Relaxed point defects in BaSb2S4 (P21/c)

Each is one defect in a periodic cell, named by the atoms that it adds and removes. Nearby atoms may have rearranged, and its site needn't be the most stable one. Unless it was free, the lattice is the bulk crystal's, which may come from another functional.

One interstitial S atom (Ba16S65Sb32, charge -1, atomic moments summing to 0.6 μB), loosely relaxed in r2SCAN+rVV10:
113
Lattice="8.9771 -8.211 0.0348 8.9771 8.211 0.0348 -3.9754 0 20.1361" pbc="T T T"
Sb 3.193 2.857 0.13
Sb 5.936 5.461 0.242
Sb 8.274 -5.807 0.672
Sb 8.205 2.431 0.685
S 7.442 -1.294 0.771
S 3.91 -1.728 1.229
S 12.901 -1.688 1.446
S 9.884 4.028 1.534
S 9.927 -4.077 1.573
S 6.124 -4.618 1.765
S 6.067 3.385 1.765
S 7.431 6.419 1.941
Sb 5.391 -0.053 2.338
Sb 1.304 -0.278 2.515
Sb 10.311 -0.22 2.574
Sb 14.426 -0.063 2.602
S 8.476 -6.879 3.096
S 3.184 1.211 3.142
S 8.393 1.262 3.096
S 12.155 1.266 3.206
Ba 3.509 -3.793 3.846
Ba 12.498 -3.792 3.964
Ba 8.001 -3.682 4.094
Ba 7.99 4.35 4.191
S 5.686 -1.318 4.403
S 1.259 -1.502 4.649
S 10.26 -1.471 4.69
S 14.542 -1.261 4.711
S 5.706 -5.57 5.499
S 5.669 2.595 5.575
S 10.246 -5.397 5.802
S 10.257 2.787 5.834
Ba 7.959 -7.81 6.058
Ba 7.945 0.372 6.057
Ba 3.439 0.295 6.277
Ba 12.384 0.36 6.377
S 3.79 -2.89 7.039
S 12.767 -2.899 7.132
S 7.547 -2.813 7.093
S 7.543 5.365 7.126
Sb 5.683 -4.352 7.629
Sb 5.672 3.834 7.702
Sb 10.528 -4.149 7.873
Sb 10.514 4.072 7.881
S 0.84 -0.5 8.405
S 9.806 -0.487 8.442
S 6.099 -0.069 8.622
S 15.096 -0.067 8.654
S 3.045 2.377 8.925
S 12.027 2.429 9.016
S 8.516 -5.398 9.396
S 8.514 2.822 9.392
Sb 7.745 -1.713 9.522
Sb 7.772 6.503 9.525
Sb 3.808 -1.316 9.992
Sb 12.792 -1.294 9.983
Sb 1.159 1.232 10.206
Sb 10.135 1.243 10.234
Sb 6.174 -6.554 10.707
Sb 6.149 1.649 10.729
S 5.439 -2.893 10.814
S 5.437 5.34 10.804
S 10.911 -2.46 11.262
S 1.924 -2.447 11.287
S -1.133 0.03 11.577
S 7.819 0.02 11.615
S 4.126 0.431 11.793
S 13.109 0.432 11.788
Sb 3.389 -4.135 12.421
Sb 3.426 4.088 12.352
Sb 8.266 -3.905 12.58
Sb 8.222 4.336 12.559
S 6.418 -5.439 13.137
S 6.383 2.783 13.138
S 1.187 2.845 13.153
S 10.113 2.867 13.157
Ba 10.47 -0.337 13.846
Ba 1.51 -0.347 13.924
Ba 5.988 7.778 14.129
Ba 5.981 -0.438 14.183
S 3.687 -2.822 14.448
S 3.705 5.367 14.397
S 8.234 -2.672 14.704
S 8.229 5.554 14.692
S 12.669 1.551 15.24
S 3.688 1.447 15.574
S -0.715 1.275 15.795
S 8.218 1.29 15.762
Ba 5.958 -4.547 16.121
Ba 5.937 3.662 16.149
Ba 1.458 3.787 16.317
Ba 10.411 3.761 16.3
S 10.749 -1.209 16.892
S 1.793 -1.267 17.068
S 5.558 -1.335 17.129
S 5.536 6.932 17.078
Sb 12.585 0.277 17.483
Sb 3.7 0.191 17.694
Sb 8.557 0.064 17.835
Sb -0.376 0.015 17.852
S 7.818 4.678 18.415
S 7.894 -3.62 18.512
S 4.161 -4.054 18.688
S 4.068 4.206 18.733
S 1.093 1.7 18.935
S 10.052 1.779 18.853
S 6.543 1.325 19.266
S -2.438 1.284 19.471
Sb 5.674 5.97 19.474
Sb 5.809 -2.425 19.604
S 12.53 -0.444 19.893
Sb 1.849 -2.907 20.116
Sb 8.117 2.928 20.161

One interstitial Ba atom (Ba17S64Sb32, charge +2), relaxed in r2SCAN+rVV10:
113
Lattice="8.9771 -8.211 0.0348 8.9771 8.211 0.0348 -3.9754 0 20.1361" pbc="T T T"
Sb 5.761 5.246 0.042
Sb 11.662 -4.761 0.1
Sb 5.494 -2.828 0.211
Sb 12.135 2.701 0.198
Sb 8.287 2.391 0.392
Sb 8.058 -5.718 0.536
Ba 4.238 0.622 0.649
S 7.018 -1.005 0.986
S 7.394 6.761 0.999
S 3.488 -2.179 1.439
S 12.853 -1.772 1.362
S 9.699 -3.989 1.452
S 9.863 3.941 1.492
S 6.044 3.411 1.686
S 6.151 -4.537 1.847
Sb 14.486 -0.096 2.356
Sb 10.406 -0.384 2.594
Sb 1.206 -0.116 2.617
S 8.241 -6.845 3.049
Sb 6.264 0.304 3.115
S 12.121 1.23 3.13
S 8.524 1.276 3.257
S 3.001 1.378 3.28
Ba 12.563 -3.787 4.036
Ba 7.962 4.567 4.009
Ba 3.554 -3.816 4.082
Ba 8.093 -3.774 4.281
S 14.717 -1.28 4.456
S 1.237 -1.454 4.652
S 10.332 -1.516 4.752
S 6.006 -1.343 4.766
S 5.786 2.575 5.48
S 5.752 -5.566 5.582
S 10.311 2.861 5.783
S 10.288 -5.41 5.886
Ba 7.995 -7.785 6.07
Ba 3.478 0.346 6.326
Ba 12.519 0.315 6.323
Ba 8.171 0.551 6.364
S 7.616 5.367 7.044
S 12.859 -2.902 7.117
S 3.884 -2.833 7.122
S 7.676 -2.876 7.232
Sb 5.761 3.85 7.637
Sb 5.736 -4.349 7.728
Sb 10.532 4.09 7.877
Sb 10.51 -4.154 7.957
S 0.883 -0.51 8.369
S 9.956 -0.585 8.557
S 15.121 -0.097 8.608
S 6.157 -0.107 8.654
S 12.075 2.411 8.927
S 3.1 2.388 8.969
S 8.571 2.75 9.225
S 8.583 -5.424 9.358
Sb 7.838 6.511 9.459
Sb 7.819 -1.724 9.62
Sb 3.835 -1.288 9.924
Sb 12.821 -1.337 9.927
Sb 1.22 1.213 10.199
Sb 10.217 1.272 10.23
Sb 6.158 -6.591 10.661
Sb 6.186 1.64 10.68
S 5.453 -2.855 10.812
S 5.469 5.312 10.793
S 1.943 -2.466 11.173
S 10.955 -2.461 11.235
S -1.13 0.011 11.522
S 7.9 0.082 11.615
S 13.112 0.434 11.733
S 4.166 0.462 11.74
Sb 3.439 -4.118 12.311
Sb 3.512 4.098 12.25
Sb 8.217 -3.911 12.461
Sb 8.281 4.292 12.558
S 1.162 2.845 12.924
S 6.358 -5.429 13.061
S 6.413 2.773 13.116
S 10.184 2.845 13.159
Ba 1.517 -0.365 13.71
Ba 10.52 -0.343 13.853
Ba 6.008 -0.417 14.073
Ba 5.961 7.717 14.07
S 3.754 5.389 14.319
S 3.691 -2.832 14.364
S 8.197 -2.645 14.59
S 8.268 5.554 14.666
S -0.791 1.329 15.413
S 3.669 1.516 15.38
S 12.703 1.401 15.601
S 8.314 1.273 15.747
Ba 1.471 3.863 15.898
Ba 5.895 -4.524 16.038
Ba 5.962 3.691 16.033
Ba 10.44 3.754 16.278
S 1.709 -1.161 16.911
S 5.324 -1.225 16.988
S 10.809 -1.305 17.054
S 5.615 6.826 17.119
Sb -0.368 0.241 17.473
Sb 3.489 0.43 17.524
Sb 12.735 0.137 17.692
Sb 8.681 0.005 17.773
S 1.067 2.09 18.346
S 7.547 -3.171 18.406
S 7.823 4.427 18.472
S 3.926 -3.994 18.611
S 4.148 4.14 18.693
S 10.081 1.674 18.962
S 6.457 -6.628 19.315
Sb 5.427 -2.132 19.288
S 6.494 1.162 19.458
Sb 5.979 5.696 19.614

One interstitial Ba atom (Ba17S64Sb32, charge +1, atomic moments summing to 0.5 μB), loosely relaxed in r2SCAN+rVV10:
113
Lattice="8.9771 -8.211 0.0348 8.9771 8.211 0.0348 -3.9754 0 20.1361" pbc="T T T"
Sb 5.805 5.256 0.025
Sb 12.124 2.692 0.201
S 7.096 -1.132 0.481
Sb 8.272 2.347 0.461
Sb 8.148 -5.766 0.581
Ba 4.378 0.49 0.638
S 7.438 6.762 0.994
S 3.58 -2.289 1.284
S 12.894 -1.756 1.335
S 9.831 -4.092 1.452
S 9.868 3.934 1.497
S 6.061 3.442 1.709
S 6.232 -4.542 1.791
Sb 14.489 -0.093 2.352
Sb 10.39 -0.371 2.576
Sb 1.285 -0.14 2.623
S 8.339 -6.864 3.08
S 12.148 1.222 3.109
S 8.547 1.273 3.198
Sb 6.098 0.591 3.346
S 3.135 1.318 3.307
Ba 3.59 -3.79 4.011
Ba 12.569 -3.775 4.02
Ba 7.985 4.557 4.026
Ba 8.104 -3.721 4.22
S 14.726 -1.283 4.455
S 1.28 -1.466 4.662
S 5.934 -1.316 4.745
S 10.334 -1.49 4.756
S 5.773 -5.549 5.549
S 5.787 2.629 5.604
S 10.326 2.872 5.771
S 10.297 -5.391 5.874
Ba 8.005 -7.779 6.067
Ba 12.52 0.34 6.298
Ba 8.151 0.547 6.314
Ba 3.494 0.347 6.38
S 3.872 -2.849 7.106
S 12.833 -2.837 7.136
S 7.63 5.424 7.056
S 7.668 -2.859 7.205
Sb 5.746 -4.344 7.701
Sb 5.751 3.957 7.721
Sb 10.509 -4.126 7.94
Sb 10.551 4.101 7.862
S 0.881 -0.476 8.396
S 9.929 -0.556 8.546
S 6.151 -0.088 8.649
S 15.111 -0.081 8.619
S 12.062 2.412 8.929
S 3.095 2.43 8.984
S 8.547 2.777 9.241
S 8.576 -5.401 9.36
Sb 7.847 6.543 9.466
Sb 7.807 -1.706 9.606
Sb 3.826 -1.278 9.94
Sb 12.801 -1.286 9.974
Sb 1.215 1.256 10.228
Sb 10.188 1.289 10.23
Sb 6.149 -6.557 10.667
Sb 6.182 1.659 10.681
S 5.439 -2.852 10.813
S 5.444 5.401 10.909
S 1.927 -2.444 11.187
S 10.924 -2.433 11.251
S -1.135 0.05 11.53
S 7.87 0.08 11.624
S 4.155 0.465 11.746
S 13.084 0.503 11.759
Sb 3.423 -4.104 12.325
Sb 3.478 4.124 12.275
Sb 8.198 -3.883 12.459
Sb 8.269 4.304 12.576
S 1.128 2.866 12.947
S 6.342 -5.408 13.057
S 6.399 2.78 13.116
S 10.17 2.858 13.185
Ba 1.493 -0.352 13.747
Ba 10.482 -0.323 13.884
Ba 5.967 -0.399 14.128
Ba 5.93 7.706 14.063
S 3.669 -2.825 14.377
S 3.692 5.4 14.351
S 8.17 -2.622 14.583
S 8.238 5.55 14.686
S -0.836 1.319 15.425
S 3.625 1.509 15.378
S 12.678 1.405 15.599
S 8.276 1.269 15.778
Ba 5.881 -4.523 16.036
Ba 5.889 3.688 16.026
Ba 1.403 3.867 15.952
Ba 10.417 3.753 16.334
S 1.689 -1.183 16.897
S 10.794 -1.302 17.059
S 5.297 -1.246 17.054
S 5.596 6.82 17.105
Sb -0.434 0.199 17.477
Sb 3.461 0.404 17.549
Sb 12.727 0.137 17.693
Sb 8.644 -0.029 17.794
S 7.632 -3.266 18.302
S 1.032 2.04 18.352
S 7.749 4.336 18.423
S 4.02 -4.091 18.619
S 4.135 4.104 18.715
S 10.059 1.626 18.976
S 6.523 -6.734 19.289
Sb 5.416 -2.172 19.378
S 6.481 1.106 19.542
Sb 5.977 5.653 19.616
Sb 7.822 -4.853 20.091
Sb 1.607 -2.986 20.112

One interstitial Sb atom (Ba16S64Sb33, charge +5), loosely relaxed in r2SCAN+rVV10:
113
Lattice="8.9771 -8.211 0.0348 8.9771 8.211 0.0348 -3.9754 0 20.1361" pbc="T T T"
Sb 12.113 -5.291 0.133
Sb 12.126 2.89 0.19
Sb 8.383 2.569 0.329
Sb 8.202 -5.742 0.673
S 16.297 -1.183 0.743
S 6.983 -1.019 0.882
S 12.832 -1.507 1.152
S 3.572 -2.141 1.286
S 9.826 -4.045 1.523
S 9.833 4.181 1.472
S 6.147 -4.524 1.724
S 6.124 3.88 1.928
Sb 14.418 0.067 2.349
Sb 5.007 -0.631 2.379
Sb 1.168 -0.309 2.426
Sb 10.33 -0.29 2.544
S 3.216 1.106 2.815
S 8.416 -6.873 3.038
S 12.099 1.274 3.105
Sb 6.329 1.803 3.055
S 8.717 1.624 3.337
Ba 12.49 -3.647 3.884
Ba 3.457 -3.875 4.086
Ba 8.034 -3.72 4.153
Ba 8.103 4.789 4.235
S 14.678 -1.198 4.392
S 5.666 -1.424 4.5
S 1.35 -1.329 4.63
S 10.275 -1.433 4.68
S 5.772 2.549 5.27
S 5.725 -5.544 5.53
S 10.348 -5.4 5.692
S 10.261 2.897 5.931
Ba 8.006 -7.68 6.122
Ba 8.099 0.532 6.307
Ba 3.486 0.363 6.389
Ba 12.481 0.389 6.365
S 12.824 -2.837 7.009
S 7.563 -2.725 7.042
S 3.811 -2.825 7.12
S 7.538 5.445 7.181
Sb 5.724 -4.275 7.652
Sb 10.497 -4.137 7.785
Sb 5.641 4.1 7.987
Sb 10.551 4.114 8.024
S 0.933 -0.453 8.378
S 9.902 -0.53 8.528
S 6.107 -0.083 8.641
S 15.138 -0.039 8.665
S 3.082 2.473 8.881
S 12.083 2.423 9.042
S 8.539 -5.379 9.225
S 8.554 2.794 9.364
Sb 7.782 -1.694 9.546
Sb 7.907 6.588 9.538
Sb 12.769 -1.323 9.862
Sb 3.816 -1.296 10.015
Sb 1.196 1.319 10.148
Sb 10.182 1.262 10.29
S 5.477 5.133 10.334
Sb 6.167 -6.581 10.668
Sb 6.155 1.638 10.735
S 5.452 -2.837 10.915
S 10.932 -2.473 11.204
S 1.937 -2.455 11.276
S 7.853 0.017 11.598
S -1.093 0.076 11.57
S 13.201 0.265 11.745
S 4.103 0.501 11.778
Sb 3.46 -4.115 12.37
Sb 3.284 4.046 12.406
Sb 8.181 -3.91 12.59
Sb 8.276 4.292 12.564
S 1.15 2.813 13.105
S 6.42 2.751 13.117
S 10.161 2.826 13.148
S 6.379 -5.469 13.173
Ba 10.472 -0.385 13.824
Ba 1.524 -0.409 13.887
Ba 5.968 -0.487 14.103
Ba 6.03 7.796 14.174
S 3.635 5.379 14.424
S 3.689 -2.86 14.451
S 8.238 -2.682 14.711
S 8.233 5.544 14.693
S 3.697 1.428 15.536
S 12.596 1.368 15.616
S 8.294 1.233 15.765
S -0.711 1.269 15.792
Ba 5.947 3.676 16.009
Ba 5.907 -4.549 16.11
Ba 1.426 3.702 16.2
Ba 10.392 3.752 16.229
S 1.783 -1.26 17.118
S 5.566 -1.306 17.115
S 5.492 6.886 17.106
S 10.745 -1.313 17.392
Sb 3.682 0.219 17.641
Sb 12.712 0.273 17.776
Sb -0.377 0.06 17.856
Sb 8.526 0.086 17.852
S 7.773 -3.508 18.484
S 7.772 4.563 18.462
S 4.117 4.239 18.632
S 3.999 -3.885 18.739
S 1.057 1.802 18.95
S 9.989 1.763 18.983
S 6.492 -6.827 19.407
Sb 5.817 -2.338 19.509
S 6.426 1.338 19.497
Sb 5.878 5.894 19.494
Sb 10.683 -2.564 19.828
Sb 1.824 -2.95 19.973

One interstitial Sb atom (Ba16S64Sb33, charge +3), loosely relaxed in r2SCAN+rVV10:
113
Lattice="8.9771 -8.211 0.0348 8.9771 8.211 0.0348 -3.9754 0 20.1361" pbc="T T T"
Sb 5.79 -2.978 0.06
Sb 3.183 2.791 0.191
Sb 11.926 3.023 0.164
S 16.074 -0.833 0.389
Sb 8.285 -5.835 0.566
Sb 8.149 2.609 0.586
S 7.425 -1.379 0.853
S 12.634 -1.535 1.031
S 3.932 -1.746 1.329
S 9.786 4.199 1.536
S 9.861 -4.241 1.609
S 6.14 -4.671 1.842
Sb 13.808 0.471 1.921
S 6.225 4.19 1.91
Sb 5.576 -0.067 2.326
Sb 1.681 -0.365 2.546
Sb 10.094 -0.274 2.533
Sb 7.599 6.835 2.71
S 8.454 -7.218 3.051
S 8.264 1.254 3.074
S 11.855 1.416 3.101
S 3.306 1.273 3.183
Ba 12.537 -3.756 3.911
Ba 3.701 -3.733 4.024
S 14.535 -0.908 4
Ba 8.032 -3.675 4.156
S 5.815 -1.276 4.417
Ba 8.338 4.086 4.418
S 1.46 -1.511 4.721
S 10.318 -1.433 4.664
S 5.777 2.621 5.543
S 5.796 -5.593 5.595
S 10.338 -5.39 5.729
S 10.504 2.68 5.953
Ba 8.13 -7.668 6.232
Ba 8.028 0.349 6.154
Ba 3.583 0.334 6.351
Ba 12.529 0.349 6.519
S 12.853 -2.818 6.954
S 7.582 5.528 6.987
S 3.912 -2.856 7.131
S 7.66 -2.797 7.122
Sb 5.743 3.966 7.607
Sb 5.798 -4.323 7.712
Sb 10.542 -4.136 7.821
Sb 10.653 4.081 7.972
S 0.968 -0.56 8.455
S 9.897 -0.473 8.525
S 6.158 -0.087 8.669
S 15.137 -0.077 8.665
S 3.136 2.444 8.878
S 12.128 2.451 9.118
S 8.609 -5.441 9.195
S 8.582 2.864 9.398
Sb 7.846 6.52 9.521
Sb 7.858 -1.668 9.576
Sb 12.816 -1.339 10.045
Sb 3.87 -1.306 10.051
Sb 1.265 1.279 10.16
Sb 10.173 1.298 10.321
Sb 6.202 -6.582 10.703
Sb 6.185 1.676 10.731
S 5.476 5.36 10.937
S 5.487 -2.838 10.996
S 1.962 -2.458 11.293
S 10.921 -2.455 11.308
S -1.048 0.034 11.53
S 7.875 0.057 11.632
S 4.144 0.496 11.799
S 13.135 0.463 11.776
Sb 3.476 -4.114 12.397
Sb 3.457 4.1 12.392
Sb 8.274 -3.969 12.601
Sb 8.274 4.292 12.606
S 1.205 2.797 13.139
S 6.423 -5.517 13.156
S 6.405 2.755 13.154
S 10.156 2.823 13.184
Ba 1.535 -0.396 13.904
Ba 10.45 -0.393 13.895
Ba 5.979 -0.498 14.14
Ba 6.021 7.699 14.067
S 3.697 -2.861 14.482
S 3.672 5.37 14.466
S 8.239 -2.709 14.716
S 8.244 5.522 14.748
S 12.638 1.417 15.462
S 3.708 1.378 15.613
S -0.695 1.223 15.79
S 8.229 1.271 15.812
Ba 5.95 -4.581 16.065
Ba 5.909 3.645 16.084
Ba 1.442 3.704 16.236
Ba 10.409 3.735 16.284
S 1.795 -1.318 17.123
S 5.466 6.959 17.084
S 5.534 -1.396 17.178
S 10.686 -1.233 17.183
Sb 12.595 0.319 17.609
Sb 3.687 0.166 17.729
Sb -0.317 -0.014 17.831
Sb 8.503 0.052 17.872
S 7.73 4.692 18.44
S 7.791 -3.743 18.506
S 4.118 -4.134 18.717
S 4.03 4.294 18.684
S 1.091 1.706 18.976
S 9.879 1.768 19.042
Sb 5.779 5.94 19.413
Sb 5.816 -2.48 19.546
S 6.305 1.42 19.518
S -2.442 1.184 19.612
Sb 10.588 -2.767 20.013

One interstitial Sb atom (Ba16S64Sb33, charge +4, atomic moments summing to 0.7 μB), loosely relaxed in r2SCAN+rVV10:
113
Lattice="8.9771 -8.211 0.0348 8.9771 8.211 0.0348 -3.9754 0 20.1361" pbc="T T T"
Sb 3.147 2.891 0.11
Sb 12.108 2.885 0.181
Sb 8.352 2.557 0.352
Sb 8.201 -5.802 0.694
S 16.304 -1.169 0.735
S 7.205 -1.214 0.77
S 3.57 -2.206 1.225
S 12.829 -1.517 1.165
S 9.843 -4.108 1.523
S 9.832 4.17 1.466
S 6.142 -4.598 1.699
S 6.141 3.932 1.954
Sb 5.013 -0.538 2.139
Sb 14.417 0.064 2.351
Sb 1.205 -0.263 2.48
Sb 10.315 -0.247 2.545
S 3.164 1.185 2.939
S 8.377 -6.886 3.074
S 12.105 1.296 3.11
Sb 6.27 1.84 3.12
S 8.698 1.65 3.329
Ba 12.479 -3.635 3.893
Ba 3.481 -3.811 4.06
Ba 7.996 -3.663 4.104
Ba 8.109 4.798 4.244
S 5.653 -1.336 4.323
S 14.673 -1.186 4.408
S 10.269 -1.413 4.677
S 1.332 -1.327 4.676
S 5.791 2.639 5.365
S 5.721 -5.521 5.521
S 10.315 -5.358 5.699
S 10.274 2.908 5.926
Ba 8.002 -7.653 6.141
Ba 3.5 0.389 6.303
Ba 12.476 0.411 6.348
Ba 8.081 0.519 6.268
S 12.811 -2.811 7.032
S 7.58 -2.725 7.041
S 3.824 -2.8 7.115
S 7.54 5.464 7.192
Sb 5.729 -4.261 7.643
Sb 10.487 -4.121 7.796
Sb 5.637 4.117 7.986
Sb 10.567 4.126 8.012
S 0.936 -0.45 8.384
S 9.892 -0.508 8.515
S 6.106 -0.079 8.638
S 15.133 -0.033 8.679
S 3.083 2.469 8.86
S 12.088 2.43 9.041
S 8.536 -5.378 9.236
S 8.556 2.814 9.38
Sb 7.79 -1.684 9.533
Sb 7.91 6.593 9.543
Sb 12.769 -1.31 9.875
Sb 3.822 -1.289 10.011
Sb 1.206 1.324 10.144
Sb 10.179 1.271 10.288
S 5.47 5.155 10.363
Sb 6.168 -6.572 10.679
Sb 6.162 1.64 10.737
S 5.453 -2.833 10.918
S 10.924 -2.461 11.216
S 1.938 -2.45 11.278
S 7.856 0.021 11.604
S -1.089 0.088 11.579
S 13.2 0.28 11.761
S 4.11 0.502 11.782
Sb 3.463 -4.108 12.368
Sb 3.278 4.052 12.409
Sb 8.188 -3.905 12.592
Sb 8.279 4.297 12.568
S 1.148 2.816 13.121
S 6.42 2.758 13.116
S 6.382 -5.46 13.175
S 10.161 2.827 13.153
Ba 10.467 -0.381 13.845
Ba 1.524 -0.41 13.896
Ba 5.965 -0.485 14.118
Ba 6.03 7.795 14.181
S 3.628 5.38 14.427
S 3.694 -2.865 14.452
S 8.24 -2.679 14.712
S 8.231 5.54 14.7
S 3.687 1.42 15.531
S 12.598 1.365 15.609
S 8.275 1.221 15.774
S -0.714 1.259 15.799
Ba 5.923 3.669 16.008
Ba 5.921 -4.555 16.108
Ba 1.419 3.691 16.23
Ba 10.39 3.74 16.245
S 1.786 -1.276 17.097
S 5.546 -1.325 17.129
S 5.487 6.876 17.105
S 10.738 -1.32 17.381
Sb 3.668 0.209 17.652
Sb 12.705 0.259 17.772
Sb -0.39 0.034 17.862
Sb 8.512 0.059 17.861
S 7.748 4.523 18.431
S 7.784 -3.555 18.489
S 4.111 4.226 18.645
S 4.045 -4.005 18.708
S 1.073 1.746 18.963
S 9.974 1.736 18.979
S 6.528 -6.885 19.424
Sb 5.781 -2.387 19.526
S 6.406 1.311 19.521
Sb 5.894 5.873 19.512
Sb 1.878 -3.011 19.938
Sb 10.685 -2.579 19.863

One interstitial Sb atom (Ba16S64Sb33, charge +2, atomic moments summing to 0.6 μB), loosely relaxed in r2SCAN+rVV10:
113
Lattice="8.9771 -8.211 0.0348 8.9771 8.211 0.0348 -3.9754 0 20.1361" pbc="T T T"
Sb 12.068 2.903 0.138
S 16.125 -0.875 0.202
Sb 3.176 2.822 0.176
Sb 8.208 -5.824 0.594
Sb 8.17 2.548 0.621
S 7.473 -1.31 0.77
S 3.94 -1.688 1.334
S 12.742 -1.659 1.251
S 9.818 4.144 1.547
S 9.836 -4.229 1.583
S 6.156 -4.61 1.775
S 6.254 3.991 1.817
Sb 1.835 -0.24 2.411
Sb 5.58 -0.008 2.364
Sb 13.983 0.181 2.389
Sb 8.076 6.881 2.394
Sb 10.126 -0.259 2.577
S 8.483 -7.132 2.996
S 8.314 1.301 3.125
S 11.945 1.332 3.23
S 3.482 1.385 3.257
Ba 3.631 -3.729 3.97
Ba 12.571 -3.699 3.984
Ba 8.01 -3.684 4.156
S 5.806 -1.274 4.422
S 14.563 -1.098 4.407
Ba 8.175 4.213 4.403
S 1.445 -1.444 4.59
S 10.255 -1.457 4.697
S 5.752 -5.579 5.553
S 5.744 2.634 5.616
S 10.291 -5.406 5.743
S 10.397 2.743 5.919
Ba 8.032 -7.754 6.12
Ba 7.997 0.374 6.163
Ba 3.53 0.338 6.351
Ba 12.471 0.345 6.474
S 3.859 -2.858 7.099
S 7.607 -2.798 7.121
S 12.811 -2.837 7.077
S 7.571 5.488 7.086
Sb 5.746 -4.328 7.679
Sb 5.714 3.944 7.699
Sb 10.511 -4.141 7.827
Sb 10.599 4.085 7.957
S 0.897 -0.505 8.429
S 9.859 -0.494 8.515
S 6.12 -0.086 8.665
S 15.117 -0.059 8.674
S 3.089 2.438 8.898
S 12.083 2.447 9.092
S 8.564 -5.392 9.288
S 8.548 2.842 9.394
Sb 7.825 6.545 9.549
Sb 7.813 -1.681 9.571
Sb 3.827 -1.298 10.03
Sb 12.799 -1.31 10.042
Sb 1.215 1.287 10.179
Sb 10.154 1.279 10.3
Sb 6.174 -6.552 10.702
Sb 6.163 1.664 10.73
S 5.444 -2.85 10.936
S 5.456 5.375 10.921
S 1.926 -2.445 11.288
S 10.904 -2.448 11.299
S 7.848 0.047 11.629
S -1.085 0.068 11.554
S 4.123 0.48 11.796
S 13.116 0.475 11.793
Sb 3.443 -4.105 12.384
Sb 3.438 4.105 12.375
Sb 8.265 -3.939 12.596
Sb 8.254 4.298 12.586
S 6.407 -5.476 13.149
S 1.186 2.818 13.144
S 6.39 2.76 13.146
S 10.137 2.825 13.161
Ba 1.515 -0.374 13.905
Ba 10.452 -0.387 13.9
Ba 5.97 -0.482 14.149
Ba 6.006 7.72 14.078
S 3.676 5.368 14.445
S 3.679 -2.842 14.46
S 8.233 -2.691 14.718
S 8.238 5.532 14.721
S 12.661 1.432 15.417
S 3.698 1.4 15.578
S -0.713 1.241 15.808
S 8.208 1.257 15.807
Ba 5.931 -4.551 16.055
Ba 5.918 3.65 16.079
Ba 1.44 3.729 16.254
Ba 10.399 3.734 16.254
S 1.81 -1.297 17.104
S 10.739 -1.22 17.112
S 5.516 6.915 17.073
S 5.553 -1.359 17.177
Sb 12.64 0.304 17.568
Sb 3.696 0.198 17.709
Sb -0.331 -0.011 17.847
Sb 8.531 0.061 17.882
S 7.77 -3.745 18.486
S 7.78 4.62 18.454
S 4.098 -4.086 18.704
S 4.045 4.205 18.682
S 1.09 1.709 18.973
S 9.986 1.786 18.954
Sb 5.803 5.856 19.406
S 6.441 1.327 19.485
Sb 5.805 -2.455 19.569
S -2.419 1.157 19.645
Sb 10.623 -2.829 20.039
Sb 1.884 -2.912 20.113

S in place of one Ba atom (Ba15S65Sb32, charge +2), relaxed in r2SCAN+rVV10:
112
Lattice="8.9771 -8.211 0.0348 8.9771 8.211 0.0348 -3.9754 0 20.1361" pbc="T T T"
Sb 5.809 -2.898 0.035
Sb 12.12 2.835 0.109
Sb 3.13 2.778 0.275
Sb 8.19 -5.874 0.588
Sb 8.086 2.482 0.618
S 16.294 -1.224 0.764
S 12.799 -1.657 1.022
S 7.426 -1.36 0.951
S 3.899 -1.724 1.268
S 9.842 -4.253 1.484
S 9.869 4.041 1.462
S 6.128 3.695 1.641
S 6.111 -4.683 1.772
Sb 14.252 -0.098 2.124
Sb 5.387 0.01 2.29
Sb 1.307 -0.26 2.473
Sb 10.172 -0.163 2.597
S 8.36 -6.988 3.029
S 3.11 1.289 3.031
S 12.15 1.277 3.028
S 8.318 1.418 3.121
Ba 3.584 -3.708 3.853
Ba 8.083 -3.611 4.014
Ba 8.117 4.597 3.951
S 14.54 -1.519 4.38
S 5.693 -1.135 4.432
S 1.294 -1.441 4.673
S 10.217 -1.31 4.746
S 13.315 -3.244 4.954
S 5.4 3.244 5.089
S 5.732 -5.533 5.46
S 10.262 2.908 5.734
S 10.131 -5.401 5.778
Ba 7.976 -7.745 6.013
Ba 3.385 0.434 6.144
Ba 8 0.488 6.082
Ba 12.353 0.541 6.239
S 12.854 -2.71 6.949
S 3.858 -2.808 7.028
S 7.593 5.445 7.048
S 7.619 -2.796 7.071
Sb 5.717 -4.321 7.601
Sb 10.232 -4.172 7.815
Sb 10.581 4.147 7.809
Sb 5.831 4.046 7.92
S 0.911 -0.383 8.344
S 9.872 -0.443 8.434
S 6.103 -0.044 8.605
S 15.133 -0.039 8.618
S 3.062 2.491 8.792
S 12.059 2.464 8.92
S 8.511 2.887 9.262
S 8.563 -5.345 9.353
Sb 7.751 -1.659 9.534
Sb 7.929 6.624 9.489
Sb 12.754 -1.375 9.86
Sb 3.85 -1.312 9.96
Sb 1.31 1.321 10.149
Sb 10.131 1.325 10.174
S 5.487 5.095 10.239
Sb 6.144 -6.592 10.679
S 5.499 -2.867 10.791
Sb 6.16 1.649 10.781
S 1.943 -2.428 11.269
S 10.946 -2.441 11.264
S -1.086 0.067 11.529
S 7.877 0.049 11.607
S 13.192 0.231 11.708
S 4.158 0.438 11.788
Sb 3.401 -4.115 12.395
Sb 3.303 4.032 12.446
Sb 8.219 -3.912 12.606
Sb 8.303 4.302 12.61
S 6.41 -5.493 13.145
S 6.427 2.775 13.147
S 1.179 2.816 13.165
S 10.189 2.826 13.205
Ba 1.568 -0.406 13.994
Ba 10.499 -0.387 14.018
Ba 6.016 -0.44 14.207
Ba 6.064 7.79 14.226
S 3.727 -2.869 14.444
S 3.703 5.338 14.432
S 8.25 -2.711 14.723
S 8.277 5.522 14.726
S 12.702 1.407 15.544
S 3.714 1.421 15.591
S -0.673 1.254 15.821
S 8.288 1.261 15.844
Ba 5.97 -4.579 16.146
Ba 5.987 3.613 16.151
Ba 1.463 3.713 16.397
Ba 10.469 3.714 16.393
S 5.578 -1.372 17.133
S 1.822 -1.317 17.105
S 10.795 -1.299 17.13
S 5.575 6.837 17.108
Sb 3.716 0.152 17.708
Sb 12.68 0.162 17.682
Sb -0.355 -0.009 17.896
Sb 8.463 -0.01 17.927
S 7.804 -3.731 18.547
S 7.871 4.616 18.471
S 4.084 -4.105 18.663
S 4.118 4.168 18.676
S 10.04 1.619 19.035
S 1.087 1.656 19.019
S 6.545 1.301 19.272
S -2.439 1.163 19.528
Sb 5.844 5.785 19.525
Sb 5.789 -2.533 19.584
Sb 10.764 -2.842 19.954
